Relaxed structures from a DFT study of an adlayer of PF3 on Ir(111)

They can include metastable forms and reference structures, such as a clean host or a free molecule. Learned potentials proposed many of the starting structures, and made any amorphous part.

A slab (F9Ir96P3), relaxed in rev-vdW-DF2 with the first 64 atoms held:
108
Lattice="10.9144 0 0 -5.4572 9.4522 0 0 0 27.5" pbc="T T F"
Ir 1.364 0.788 6
Ir 4.093 0.788 6
Ir 6.822 0.788 6
Ir 9.55 0.788 6
Ir 0 3.151 6
Ir 2.729 3.151 6
Ir 5.457 3.151 6
Ir 8.186 3.151 6
Ir -1.364 5.514 6
Ir 1.364 5.514 6
Ir 4.093 5.514 6
Ir 6.822 5.514 6
Ir -2.729 7.877 6
Ir 0 7.877 6
Ir 2.729 7.877 6
Ir 5.457 7.877 6
Ir 0 0 8.228
Ir 2.729 0 8.228
Ir 5.457 0 8.228
Ir 8.186 0 8.228
Ir -1.364 2.363 8.228
Ir 1.364 2.363 8.228
Ir 4.093 2.363 8.228
Ir 6.822 2.363 8.228
Ir -2.729 4.726 8.228
Ir 0 4.726 8.228
Ir 2.729 4.726 8.228
Ir 5.457 4.726 8.228
Ir -4.093 7.089 8.228
Ir -1.364 7.089 8.228
Ir 1.364 7.089 8.228
Ir 4.093 7.089 8.228
Ir 0 1.575 10.456
Ir 2.729 1.575 10.456
Ir 5.457 1.575 10.456
Ir 8.186 1.575 10.456
Ir -1.364 3.938 10.456
Ir 1.364 3.938 10.456
Ir 4.093 3.938 10.456
Ir 6.822 3.938 10.456
Ir -2.729 6.301 10.456
Ir 0 6.301 10.456
Ir 2.729 6.301 10.456
Ir 5.457 6.301 10.456
Ir -4.093 8.665 10.456
Ir -1.364 8.665 10.456
Ir 1.364 8.665 10.456
Ir 4.093 8.665 10.456
Ir 1.364 0.788 12.684
Ir 4.093 0.788 12.684
Ir 6.822 0.788 12.684
Ir 9.55 0.788 12.684
Ir 0 3.151 12.684
Ir 2.729 3.151 12.684
Ir 5.457 3.151 12.684
Ir 8.186 3.151 12.684
Ir -1.364 5.514 12.684
Ir 1.364 5.514 12.684
Ir 4.093 5.514 12.684
Ir 6.822 5.514 12.684
Ir -2.729 7.877 12.684
Ir 0 7.877 12.684
Ir 2.729 7.877 12.684
Ir 5.457 7.877 12.684
Ir 5.459 0.003 14.895
Ir 8.193 0.004 14.899
Ir -1.357 2.363 14.892
Ir 1.371 2.369 14.911
Ir 4.095 2.361 14.891
Ir 6.828 2.379 14.91
Ir 0.011 4.715 14.908
Ir 2.724 4.714 14.913
Ir 5.473 4.722 14.914
Ir 8.18 4.72 14.916
Ir -4.086 7.097 14.911
Ir -1.368 7.078 14.895
Ir 1.369 7.077 14.887
Ir 4.104 7.077 14.897
Ir -5.437 9.45 14.909
Ir -2.739 9.447 14.911
Ir 8.207 1.547 17.074
Ir -0.011 1.573 17.069
Ir 2.763 1.57 17.065
Ir 5.458 1.551 17.067
Ir -1.346 3.923 17.067
Ir 4.11 3.924 17.07
Ir -2.695 6.295 17.067
Ir 0.007 6.317 17.069
Ir 2.739 6.316 17.069
Ir 5.444 6.303 17.067
Ir -1.325 8.654 17.074
Ir 1.376 8.656 17.07
Ir 4.08 8.654 17.07
Ir 1.38 3.932 17.304
Ir 6.835 3.926 17.295
Ir -4.08 8.656 17.295
P 1.368 3.948 19.46
P 6.828 3.912 19.452
P -4.049 8.666 19.451
F 2.155 0.374 20.204
F 6.466 2.586 20.21
F 0.446 2.933 20.228
F 2.705 3.669 20.236
F 8.152 4.257 20.226
F 5.859 4.879 20.224
F 0.938 5.254 20.218
F -3.396 7.457 20.216
F 5.511 8.723 20.242

A slab (F9Ir96P3), relaxed in rev-vdW-DF2 with the first 64 atoms held:
108
Lattice="10.9144 0 0 -5.4572 9.4522 0 0 0 27.5" pbc="T T F"
Ir 1.364 0.788 6
Ir 4.093 0.788 6
Ir 6.822 0.788 6
Ir 9.55 0.788 6
Ir 0 3.151 6
Ir 2.729 3.151 6
Ir 5.457 3.151 6
Ir 8.186 3.151 6
Ir -1.364 5.514 6
Ir 1.364 5.514 6
Ir 4.093 5.514 6
Ir 6.822 5.514 6
Ir -2.729 7.877 6
Ir 0 7.877 6
Ir 2.729 7.877 6
Ir 5.457 7.877 6
Ir 0 0 8.228
Ir 2.729 0 8.228
Ir 5.457 0 8.228
Ir 8.186 0 8.228
Ir -1.364 2.363 8.228
Ir 1.364 2.363 8.228
Ir 4.093 2.363 8.228
Ir 6.822 2.363 8.228
Ir -2.729 4.726 8.228
Ir 0 4.726 8.228
Ir 2.729 4.726 8.228
Ir 5.457 4.726 8.228
Ir -4.093 7.089 8.228
Ir -1.364 7.089 8.228
Ir 1.364 7.089 8.228
Ir 4.093 7.089 8.228
Ir 0 1.575 10.456
Ir 2.729 1.575 10.456
Ir 5.457 1.575 10.456
Ir 8.186 1.575 10.456
Ir -1.364 3.938 10.456
Ir 1.364 3.938 10.456
Ir 4.093 3.938 10.456
Ir 6.822 3.938 10.456
Ir -2.729 6.301 10.456
Ir 0 6.301 10.456
Ir 2.729 6.301 10.456
Ir 5.457 6.301 10.456
Ir -4.093 8.665 10.456
Ir -1.364 8.665 10.456
Ir 1.364 8.665 10.456
Ir 4.093 8.665 10.456
Ir 1.364 0.788 12.684
Ir 4.093 0.788 12.684
Ir 6.822 0.788 12.684
Ir 9.55 0.788 12.684
Ir 0 3.151 12.684
Ir 2.729 3.151 12.684
Ir 5.457 3.151 12.684
Ir 8.186 3.151 12.684
Ir -1.364 5.514 12.684
Ir 1.364 5.514 12.684
Ir 4.093 5.514 12.684
Ir 6.822 5.514 12.684
Ir -2.729 7.877 12.684
Ir 0 7.877 12.684
Ir 2.729 7.877 12.684
Ir 5.457 7.877 12.684
Ir 0.006 0.008 14.915
Ir -1.348 2.353 14.908
Ir 1.36 2.353 14.915
Ir 4.088 2.358 14.898
Ir 6.827 2.355 14.896
Ir -2.718 4.726 14.895
Ir 0.011 4.724 14.893
Ir 2.73 4.735 14.912
Ir 5.454 4.728 14.887
Ir -4.091 7.096 14.898
Ir -1.355 7.102 14.911
Ir 1.373 7.084 14.908
Ir 4.085 7.084 14.91
Ir -2.718 9.446 14.909
Ir -0.007 9.437 14.912
Ir 2.735 9.444 14.893
Ir 2.758 1.588 17.071
Ir 5.479 1.589 17.065
Ir 8.174 1.571 17.071
Ir 1.369 3.934 17.067
Ir 4.122 3.918 17.072
Ir 6.829 3.935 17.079
Ir -1.367 3.952 17.067
Ir -2.728 6.278 17.069
Ir 0.005 6.271 17.069
Ir 5.491 6.287 17.068
Ir -4.093 8.634 17.069
Ir 1.388 8.677 17.07
Ir 4.095 8.66 17.066
Ir 0.006 1.571 17.296
Ir 2.742 6.293 17.308
Ir -1.356 8.659 17.298
P -0.002 1.583 19.453
P 2.766 6.293 19.463
P -1.358 8.634 19.454
F 4.815 0.338 20.239
F 10.549 0.264 20.226
F 1.322 1.938 20.223
F -0.967 2.56 20.214
F 1.848 5.282 20.24
F 4.111 6 20.217
F -0.709 7.417 20.209
F 2.362 7.602 20.234
F -2.729 8.659 20.224

A slab (F9Ir96P3), relaxed in rev-vdW-DF2 with the first 64 atoms held:
108
Lattice="10.9144 0 0 -5.4572 9.4522 0 0 0 27.5" pbc="T T F"
Ir 1.364 0.788 6
Ir 4.093 0.788 6
Ir 6.822 0.788 6
Ir 9.55 0.788 6
Ir 0 3.151 6
Ir 2.729 3.151 6
Ir 5.457 3.151 6
Ir 8.186 3.151 6
Ir -1.364 5.514 6
Ir 1.364 5.514 6
Ir 4.093 5.514 6
Ir 6.822 5.514 6
Ir -2.729 7.877 6
Ir 0 7.877 6
Ir 2.729 7.877 6
Ir 5.457 7.877 6
Ir 0 0 8.228
Ir 2.729 0 8.228
Ir 5.457 0 8.228
Ir 8.186 0 8.228
Ir -1.364 2.363 8.228
Ir 1.364 2.363 8.228
Ir 4.093 2.363 8.228
Ir 6.822 2.363 8.228
Ir -2.729 4.726 8.228
Ir 0 4.726 8.228
Ir 2.729 4.726 8.228
Ir 5.457 4.726 8.228
Ir -4.093 7.089 8.228
Ir -1.364 7.089 8.228
Ir 1.364 7.089 8.228
Ir 4.093 7.089 8.228
Ir 0 1.575 10.456
Ir 2.729 1.575 10.456
Ir 5.457 1.575 10.456
Ir 8.186 1.575 10.456
Ir -1.364 3.938 10.456
Ir 1.364 3.938 10.456
Ir 4.093 3.938 10.456
Ir 6.822 3.938 10.456
Ir -2.729 6.301 10.456
Ir 0 6.301 10.456
Ir 2.729 6.301 10.456
Ir 5.457 6.301 10.456
Ir -4.093 8.665 10.456
Ir -1.364 8.665 10.456
Ir 1.364 8.665 10.456
Ir 4.093 8.665 10.456
Ir 1.364 0.788 12.684
Ir 4.093 0.788 12.684
Ir 6.822 0.788 12.684
Ir 9.55 0.788 12.684
Ir 0 3.151 12.684
Ir 2.729 3.151 12.684
Ir 5.457 3.151 12.684
Ir 8.186 3.151 12.684
Ir -1.364 5.514 12.684
Ir 1.364 5.514 12.684
Ir 4.093 5.514 12.684
Ir 6.822 5.514 12.684
Ir -2.729 7.877 12.684
Ir 0 7.877 12.684
Ir 2.729 7.877 12.684
Ir 5.457 7.877 12.684
Ir 1.374 2.363 14.896
Ir 4.103 2.362 14.893
Ir 6.822 2.372 14.91
Ir 9.546 2.365 14.887
Ir 0.002 4.733 14.898
Ir 2.738 4.74 14.912
Ir 5.466 4.721 14.908
Ir 8.179 4.72 14.911
Ir -4.086 7.08 14.893
Ir -1.358 7.098 14.915
Ir 1.374 7.083 14.909
Ir 4.086 7.075 14.911
Ir -5.453 9.443 14.895
Ir -2.712 9.443 14.908
Ir -0.004 9.443 14.915
Ir 2.724 9.447 14.898
Ir 0.006 1.57 17.078
Ir 2.726 1.588 17.071
Ir 5.462 1.576 17.066
Ir 8.215 1.553 17.068
Ir -1.332 3.924 17.072
Ir 1.363 3.913 17.065
Ir 4.093 3.911 17.07
Ir -2.723 6.299 17.066
Ir 0.003 6.27 17.07
Ir 5.485 6.313 17.068
Ir -4.106 8.66 17.067
Ir 1.39 8.68 17.068
Ir 4.113 8.676 17.069
Ir 6.835 3.931 17.308
Ir 2.737 6.297 17.298
Ir -1.358 8.662 17.296
P 6.846 3.911 19.463
P 2.758 6.311 19.454
P -1.374 8.661 19.453
F 5.036 0.191 20.226
F 7.77 2.891 20.218
F 5.51 3.609 20.233
F 2.115 5.113 20.239
F 7.266 5.21 20.24
F 4.137 6.357 20.209
F -1.009 7.341 20.223
F 2.053 7.487 20.224
F -2.705 8.998 20.213

A slab (F12Ir96P4), relaxed in rev-vdW-DF2 with the first 64 atoms held:
112
Lattice="10.9144 0 0 -5.4572 9.4522 0 0 0 27.5" pbc="T T F"
Ir 1.364 0.788 6
Ir 4.093 0.788 6
Ir 6.822 0.788 6
Ir 9.55 0.788 6
Ir 0 3.151 6
Ir 2.729 3.151 6
Ir 5.457 3.151 6
Ir 8.186 3.151 6
Ir -1.364 5.514 6
Ir 1.364 5.514 6
Ir 4.093 5.514 6
Ir 6.822 5.514 6
Ir -2.729 7.877 6
Ir 0 7.877 6
Ir 2.729 7.877 6
Ir 5.457 7.877 6
Ir 0 0 8.228
Ir 2.729 0 8.228
Ir 5.457 0 8.228
Ir 8.186 0 8.228
Ir -1.364 2.363 8.228
Ir 1.364 2.363 8.228
Ir 4.093 2.363 8.228
Ir 6.822 2.363 8.228
Ir -2.729 4.726 8.228
Ir 0 4.726 8.228
Ir 2.729 4.726 8.228
Ir 5.457 4.726 8.228
Ir -4.093 7.089 8.228
Ir -1.364 7.089 8.228
Ir 1.364 7.089 8.228
Ir 4.093 7.089 8.228
Ir 0 1.575 10.456
Ir 2.729 1.575 10.456
Ir 5.457 1.575 10.456
Ir 8.186 1.575 10.456
Ir -1.364 3.938 10.456
Ir 1.364 3.938 10.456
Ir 4.093 3.938 10.456
Ir 6.822 3.938 10.456
Ir -2.729 6.301 10.456
Ir 0 6.301 10.456
Ir 2.729 6.301 10.456
Ir 5.457 6.301 10.456
Ir -4.093 8.665 10.456
Ir -1.364 8.665 10.456
Ir 1.364 8.665 10.456
Ir 4.093 8.665 10.456
Ir 1.364 0.788 12.684
Ir 4.093 0.788 12.684
Ir 6.822 0.788 12.684
Ir 9.55 0.788 12.684
Ir 0 3.151 12.684
Ir 2.729 3.151 12.684
Ir 5.457 3.151 12.684
Ir 8.186 3.151 12.684
Ir -1.364 5.514 12.684
Ir 1.364 5.514 12.684
Ir 4.093 5.514 12.684
Ir 6.822 5.514 12.684
Ir -2.729 7.877 12.684
Ir 0 7.877 12.684
Ir 2.729 7.877 12.684
Ir 5.457 7.877 12.684
Ir 5.462 0.007 14.908
Ir -1.362 2.361 14.893
Ir 1.371 2.373 14.911
Ir 4.103 2.358 14.904
Ir 6.816 2.352 14.911
Ir -2.724 4.733 14.908
Ir 0.01 4.72 14.904
Ir 2.725 4.718 14.908
Ir 5.46 4.725 14.893
Ir -4.083 7.084 14.904
Ir -1.37 7.078 14.911
Ir 1.367 7.087 14.893
Ir 4.099 7.1 14.911
Ir 2.738 9.446 14.904
Ir 5.454 9.444 14.908
Ir -2.726 9.451 14.893
Ir 0.006 1.573 17.063
Ir 2.727 1.552 17.064
Ir 8.205 1.588 17.064
Ir -1.358 3.91 17.065
Ir 4.12 3.947 17.065
Ir 6.826 3.934 17.063
Ir 0.019 6.314 17.064
Ir 2.735 6.299 17.063
Ir 5.456 6.278 17.064
Ir 1.37 8.636 17.065
Ir -4.066 8.673 17.065
Ir -1.359 8.66 17.063
Ir 5.463 1.567 17.302
Ir 1.374 3.937 17.302
Ir -2.723 6.293 17.302
Ir 4.103 8.663 17.302
P 5.424 1.485 19.455
P 1.426 4.012 19.455
P -2.762 6.211 19.455
P 4.154 8.738 19.455
F 6.063 0.252 20.191
F 8.929 0.489 20.202
F 4.04 1.475 20.202
F 2.814 4.076 20.19
F -2.123 4.978 20.191
F 0.743 5.215 20.202
F 6.769 6.201 20.202
F 5.542 8.802 20.19
F 6.118 2.627 20.281
F 0.785 2.839 20.281
F -2.068 7.353 20.281
F 3.513 7.566 20.281

A slab (F12Ir96P4), relaxed in rev-vdW-DF2 with the first 64 atoms held:
112
Lattice="10.9144 0 0 -5.4572 9.4522 0 0 0 27.5" pbc="T T F"
Ir 1.364 0.788 6
Ir 4.093 0.788 6
Ir 6.822 0.788 6
Ir 9.55 0.788 6
Ir 0 3.151 6
Ir 2.729 3.151 6
Ir 5.457 3.151 6
Ir 8.186 3.151 6
Ir -1.364 5.514 6
Ir 1.364 5.514 6
Ir 4.093 5.514 6
Ir 6.822 5.514 6
Ir -2.729 7.877 6
Ir 0 7.877 6
Ir 2.729 7.877 6
Ir 5.457 7.877 6
Ir 0 0 8.228
Ir 2.729 0 8.228
Ir 5.457 0 8.228
Ir 8.186 0 8.228
Ir -1.364 2.363 8.228
Ir 1.364 2.363 8.228
Ir 4.093 2.363 8.228
Ir 6.822 2.363 8.228
Ir -2.729 4.726 8.228
Ir 0 4.726 8.228
Ir 2.729 4.726 8.228
Ir 5.457 4.726 8.228
Ir -4.093 7.089 8.228
Ir -1.364 7.089 8.228
Ir 1.364 7.089 8.228
Ir 4.093 7.089 8.228
Ir 0 1.575 10.456
Ir 2.729 1.575 10.456
Ir 5.457 1.575 10.456
Ir 8.186 1.575 10.456
Ir -1.364 3.938 10.456
Ir 1.364 3.938 10.456
Ir 4.093 3.938 10.456
Ir 6.822 3.938 10.456
Ir -2.729 6.301 10.456
Ir 0 6.301 10.456
Ir 2.729 6.301 10.456
Ir 5.457 6.301 10.456
Ir -4.093 8.665 10.456
Ir -1.364 8.665 10.456
Ir 1.364 8.665 10.456
Ir 4.093 8.665 10.456
Ir 1.364 0.788 12.684
Ir 4.093 0.788 12.684
Ir 6.822 0.788 12.684
Ir 9.55 0.788 12.684
Ir 0 3.151 12.684
Ir 2.729 3.151 12.684
Ir 5.457 3.151 12.684
Ir 8.186 3.151 12.684
Ir -1.364 5.514 12.684
Ir 1.364 5.514 12.684
Ir 4.093 5.514 12.684
Ir 6.822 5.514 12.684
Ir -2.729 7.877 12.684
Ir 0 7.877 12.684
Ir 2.729 7.877 12.684
Ir 5.457 7.877 12.684
Ir 0.006 0.004 14.911
Ir 5.463 0.004 14.911
Ir -1.354 2.357 14.912
Ir 1.363 2.355 14.912
Ir 4.104 2.357 14.912
Ir 6.82 2.355 14.912
Ir -2.723 4.731 14.912
Ir 0.008 4.721 14.882
Ir 2.734 4.731 14.912
Ir 5.465 4.721 14.882
Ir -4.082 7.083 14.912
Ir -1.365 7.081 14.912
Ir 1.375 7.083 14.912
Ir 4.092 7.081 14.912
Ir -2.721 9.447 14.882
Ir 2.736 9.447 14.882
Ir 2.743 1.559 17.064
Ir 8.2 1.559 17.065
Ir -1.34 3.929 17.064
Ir 1.367 3.939 17.067
Ir 4.117 3.929 17.064
Ir 6.825 3.939 17.067
Ir 0.015 6.285 17.065
Ir 5.472 6.285 17.065
Ir -4.069 8.655 17.064
Ir -1.361 8.665 17.067
Ir 1.388 8.655 17.064
Ir 4.096 8.665 17.067
Ir 0.017 1.565 17.305
Ir 5.474 1.564 17.305
Ir -2.711 6.291 17.305
Ir 2.746 6.29 17.305
P 0.02 1.561 19.458
P 5.477 1.56 19.458
P -2.709 6.292 19.458
P 2.749 6.291 19.458
F 0.676 0.356 20.224
F 6.182 0.383 20.224
F 4.107 1.536 20.229
F 9.565 1.594 20.229
F 0.736 2.73 20.227
F 6.145 2.756 20.227
F -2.052 5.088 20.225
F 3.408 5.088 20.225
F 1.38 6.322 20.229
F 6.837 6.326 20.229
F -1.992 7.461 20.226
F 3.463 7.461 20.226

A slab (F12Ir96P4), relaxed in rev-vdW-DF2 with the first 64 atoms held:
112
Lattice="10.9144 0 0 -5.4572 9.4522 0 0 0 27.5" pbc="T T F"
Ir 1.364 0.788 6
Ir 4.093 0.788 6
Ir 6.822 0.788 6
Ir 9.55 0.788 6
Ir 0 3.151 6
Ir 2.729 3.151 6
Ir 5.457 3.151 6
Ir 8.186 3.151 6
Ir -1.364 5.514 6
Ir 1.364 5.514 6
Ir 4.093 5.514 6
Ir 6.822 5.514 6
Ir -2.729 7.877 6
Ir 0 7.877 6
Ir 2.729 7.877 6
Ir 5.457 7.877 6
Ir 0 0 8.228
Ir 2.729 0 8.228
Ir 5.457 0 8.228
Ir 8.186 0 8.228
Ir -1.364 2.363 8.228
Ir 1.364 2.363 8.228
Ir 4.093 2.363 8.228
Ir 6.822 2.363 8.228
Ir -2.729 4.726 8.228
Ir 0 4.726 8.228
Ir 2.729 4.726 8.228
Ir 5.457 4.726 8.228
Ir -4.093 7.089 8.228
Ir -1.364 7.089 8.228
Ir 1.364 7.089 8.228
Ir 4.093 7.089 8.228
Ir 0 1.575 10.456
Ir 2.729 1.575 10.456
Ir 5.457 1.575 10.456
Ir 8.186 1.575 10.456
Ir -1.364 3.938 10.456
Ir 1.364 3.938 10.456
Ir 4.093 3.938 10.456
Ir 6.822 3.938 10.456
Ir -2.729 6.301 10.456
Ir 0 6.301 10.456
Ir 2.729 6.301 10.456
Ir 5.457 6.301 10.456
Ir -4.093 8.665 10.456
Ir -1.364 8.665 10.456
Ir 1.364 8.665 10.456
Ir 4.093 8.665 10.456
Ir 1.364 0.788 12.684
Ir 4.093 0.788 12.684
Ir 6.822 0.788 12.684
Ir 9.55 0.788 12.684
Ir 0 3.151 12.684
Ir 2.729 3.151 12.684
Ir 5.457 3.151 12.684
Ir 8.186 3.151 12.684
Ir -1.364 5.514 12.684
Ir 1.364 5.514 12.684
Ir 4.093 5.514 12.684
Ir 6.822 5.514 12.684
Ir -2.729 7.877 12.684
Ir 0 7.877 12.684
Ir 2.729 7.877 12.684
Ir 5.457 7.877 12.684
Ir 2.733 0.006 14.912
Ir 8.191 0.006 14.912
Ir 1.373 2.357 14.913
Ir 4.09 2.356 14.912
Ir 6.83 2.357 14.913
Ir 9.547 2.356 14.912
Ir -2.723 4.722 14.882
Ir 0.005 4.732 14.912
Ir 2.735 4.723 14.882
Ir 5.462 4.732 14.912
Ir -1.355 7.084 14.913
Ir 1.361 7.082 14.912
Ir 4.102 7.084 14.913
Ir 6.819 7.082 14.912
Ir -5.451 9.449 14.882
Ir 0.006 9.449 14.882
Ir 0.018 1.56 17.065
Ir 5.475 1.56 17.065
Ir -1.366 3.936 17.067
Ir 1.383 3.935 17.065
Ir 4.091 3.936 17.067
Ir 6.84 3.935 17.065
Ir -2.711 6.286 17.065
Ir 2.746 6.286 17.065
Ir -4.094 8.662 17.067
Ir -1.345 8.661 17.065
Ir 1.363 8.662 17.067
Ir 4.112 8.661 17.065
Ir 2.744 1.566 17.306
Ir 8.201 1.566 17.306
Ir 0.016 6.292 17.306
Ir 5.473 6.292 17.306
P 2.746 1.566 19.459
P 8.203 1.566 19.459
P 0.018 6.293 19.459
P 5.475 6.292 19.459
F 2.084 0.366 20.228
F 7.542 0.365 20.228
F 4.118 1.591 20.226
F 9.575 1.592 20.226
F 2.041 2.74 20.23
F 7.496 2.739 20.23
F -0.645 5.093 20.228
F 4.809 5.094 20.228
F 1.39 6.318 20.226
F 6.847 6.313 20.226
F -0.687 7.467 20.23
F 4.774 7.469 20.23

A slab (F12Ir96P4), relaxed in rev-vdW-DF2 with the first 64 atoms held:
112
Lattice="10.9144 0 0 -5.4572 9.4522 0 0 0 27.5" pbc="T T F"
Ir 1.364 0.788 6
Ir 4.093 0.788 6
Ir 6.822 0.788 6
Ir 9.55 0.788 6
Ir 0 3.151 6
Ir 2.729 3.151 6
Ir 5.457 3.151 6
Ir 8.186 3.151 6
Ir -1.364 5.514 6
Ir 1.364 5.514 6
Ir 4.093 5.514 6
Ir 6.822 5.514 6
Ir -2.729 7.877 6
Ir 0 7.877 6
Ir 2.729 7.877 6
Ir 5.457 7.877 6
Ir 0 0 8.228
Ir 2.729 0 8.228
Ir 5.457 0 8.228
Ir 8.186 0 8.228
Ir -1.364 2.363 8.228
Ir 1.364 2.363 8.228
Ir 4.093 2.363 8.228
Ir 6.822 2.363 8.228
Ir -2.729 4.726 8.228
Ir 0 4.726 8.228
Ir 2.729 4.726 8.228
Ir 5.457 4.726 8.228
Ir -4.093 7.089 8.228
Ir -1.364 7.089 8.228
Ir 1.364 7.089 8.228
Ir 4.093 7.089 8.228
Ir 0 1.575 10.456
Ir 2.729 1.575 10.456
Ir 5.457 1.575 10.456
Ir 8.186 1.575 10.456
Ir -1.364 3.938 10.456
Ir 1.364 3.938 10.456
Ir 4.093 3.938 10.456
Ir 6.822 3.938 10.456
Ir -2.729 6.301 10.456
Ir 0 6.301 10.456
Ir 2.729 6.301 10.456
Ir 5.457 6.301 10.456
Ir -4.093 8.665 10.456
Ir -1.364 8.665 10.456
Ir 1.364 8.665 10.456
Ir 4.093 8.665 10.456
Ir 1.364 0.788 12.684
Ir 4.093 0.788 12.684
Ir 6.822 0.788 12.684
Ir 9.55 0.788 12.684
Ir 0 3.151 12.684
Ir 2.729 3.151 12.684
Ir 5.457 3.151 12.684
Ir 8.186 3.151 12.684
Ir -1.364 5.514 12.684
Ir 1.364 5.514 12.684
Ir 4.093 5.514 12.684
Ir 6.822 5.514 12.684
Ir -2.729 7.877 12.684
Ir 0 7.877 12.684
Ir 2.729 7.877 12.684
Ir 5.457 7.877 12.684
Ir -1.358 2.36 14.882
Ir 1.369 2.369 14.912
Ir 4.099 2.36 14.882
Ir 6.827 2.369 14.912
Ir 0.009 4.721 14.913
Ir 2.726 4.719 14.912
Ir 5.466 4.721 14.913
Ir 8.183 4.719 14.912
Ir -4.086 7.086 14.882
Ir -1.359 7.095 14.912
Ir 1.371 7.086 14.882
Ir 4.098 7.095 14.912
Ir -2.719 9.447 14.913
Ir -0.003 9.445 14.912
Ir 2.738 9.447 14.913
Ir 5.455 9.446 14.912
Ir -0.001 1.573 17.067
Ir 2.749 1.572 17.065
Ir 5.456 1.573 17.067
Ir 8.206 1.572 17.065
Ir -1.346 3.923 17.065
Ir 4.111 3.923 17.066
Ir -2.729 6.3 17.067
Ir 0.02 6.298 17.065
Ir 2.728 6.299 17.067
Ir 5.477 6.298 17.065
Ir -4.074 8.649 17.065
Ir 1.383 8.649 17.066
Ir 1.381 3.93 17.307
Ir 6.838 3.929 17.306
Ir -1.348 8.656 17.307
Ir 4.11 8.655 17.307
P 1.383 3.929 19.459
P 6.838 3.929 19.459
P -1.347 8.656 19.46
P 4.112 8.654 19.459
F 3.432 0.394 20.23
F 8.865 0.377 20.232
F 0.722 2.728 20.228
F 6.175 2.729 20.228
F 2.755 3.955 20.226
F 8.21 3.956 20.228
F 0.677 5.103 20.231
F 6.131 5.103 20.23
F -2.038 7.471 20.228
F 3.448 7.454 20.228
F 0.025 8.648 20.227
F 5.484 8.676 20.226

A slab (F15Ir96P5), relaxed in rev-vdW-DF2 with the first 64 atoms held:
116
Lattice="10.9144 0 0 -5.4572 9.4522 0 0 0 27.5" pbc="T T F"
Ir 1.364 0.788 6
Ir 4.093 0.788 6
Ir 6.822 0.788 6
Ir 9.55 0.788 6
Ir 0 3.151 6
Ir 2.729 3.151 6
Ir 5.457 3.151 6
Ir 8.186 3.151 6
Ir -1.364 5.514 6
Ir 1.364 5.514 6
Ir 4.093 5.514 6
Ir 6.822 5.514 6
Ir -2.729 7.877 6
Ir 0 7.877 6
Ir 2.729 7.877 6
Ir 5.457 7.877 6
Ir 0 0 8.228
Ir 2.729 0 8.228
Ir 5.457 0 8.228
Ir 8.186 0 8.228
Ir -1.364 2.363 8.228
Ir 1.364 2.363 8.228
Ir 4.093 2.363 8.228
Ir 6.822 2.363 8.228
Ir -2.729 4.726 8.228
Ir 0 4.726 8.228
Ir 2.729 4.726 8.228
Ir 5.457 4.726 8.228
Ir -4.093 7.089 8.228
Ir -1.364 7.089 8.228
Ir 1.364 7.089 8.228
Ir 4.093 7.089 8.228
Ir 0 1.575 10.456
Ir 2.729 1.575 10.456
Ir 5.457 1.575 10.456
Ir 8.186 1.575 10.456
Ir -1.364 3.938 10.456
Ir 1.364 3.938 10.456
Ir 4.093 3.938 10.456
Ir 6.822 3.938 10.456
Ir -2.729 6.301 10.456
Ir 0 6.301 10.456
Ir 2.729 6.301 10.456
Ir 5.457 6.301 10.456
Ir -4.093 8.665 10.456
Ir -1.364 8.665 10.456
Ir 1.364 8.665 10.456
Ir 4.093 8.665 10.456
Ir 1.364 0.788 12.684
Ir 4.093 0.788 12.684
Ir 6.822 0.788 12.684
Ir 9.55 0.788 12.684
Ir 0 3.151 12.684
Ir 2.729 3.151 12.684
Ir 5.457 3.151 12.684
Ir 8.186 3.151 12.684
Ir -1.364 5.514 12.684
Ir 1.364 5.514 12.684
Ir 4.093 5.514 12.684
Ir 6.822 5.514 12.684
Ir -2.729 7.877 12.684
Ir 0 7.877 12.684
Ir 2.729 7.877 12.684
Ir 5.457 7.877 12.684
Ir 8.187 0.008 14.893
Ir 10.912 0.002 14.877
Ir 1.364 2.363 14.881
Ir 4.111 2.371 14.896
Ir 6.833 2.364 14.916
Ir 9.53 2.368 14.944
Ir -2.717 4.71 14.923
Ir -0.003 4.717 14.895
Ir 2.755 4.719 14.895
Ir -1.368 7.092 14.899
Ir 1.373 7.084 14.888
Ir 4.108 7.076 14.891
Ir 6.824 7.071 14.898
Ir -2.713 9.443 14.892
Ir -0.012 9.45 14.906
Ir 5.459 4.733 14.966
Ir 2.716 1.568 17.043
Ir 1.392 3.926 17.045
Ir 0.037 6.313 17.042
Ir 1.366 8.628 17.041
Ir -4.088 8.681 17.037
Ir 4.106 8.661 17.04
Ir 0.038 1.549 17.057
Ir 5.466 1.561 17.06
Ir 6.854 3.932 17.094
Ir -2.719 6.289 17.06
Ir 2.72 6.306 17.055
Ir 8.188 1.539 17.316
Ir -1.318 3.949 17.313
Ir 4.096 3.913 17.3
Ir 5.471 6.337 17.325
Ir -1.363 8.657 17.304
P 8.005 1.087 19.424
P 3.897 3.626 19.432
P -0.803 4.131 19.41
P 5.448 6.882 19.423
P -1.596 8.594 19.448
F -0.003 5.378 19.942
F 5.6 8.38 19.89
F 2.17 9.082 19.898
F 3.667 2.193 20.03
F 0.119 3.047 20.079
F -2.821 9.311 20.116
F 2.738 4.343 20.211
F -1.79 7.209 20.164
F 6.956 1.877 20.287
F 4.158 6.585 20.275
F 9.241 1.246 20.377
F 5.096 4.014 20.372
F 6.527 6.272 20.384
F -0.47 9.159 20.383
F -1.962 4.147 20.474
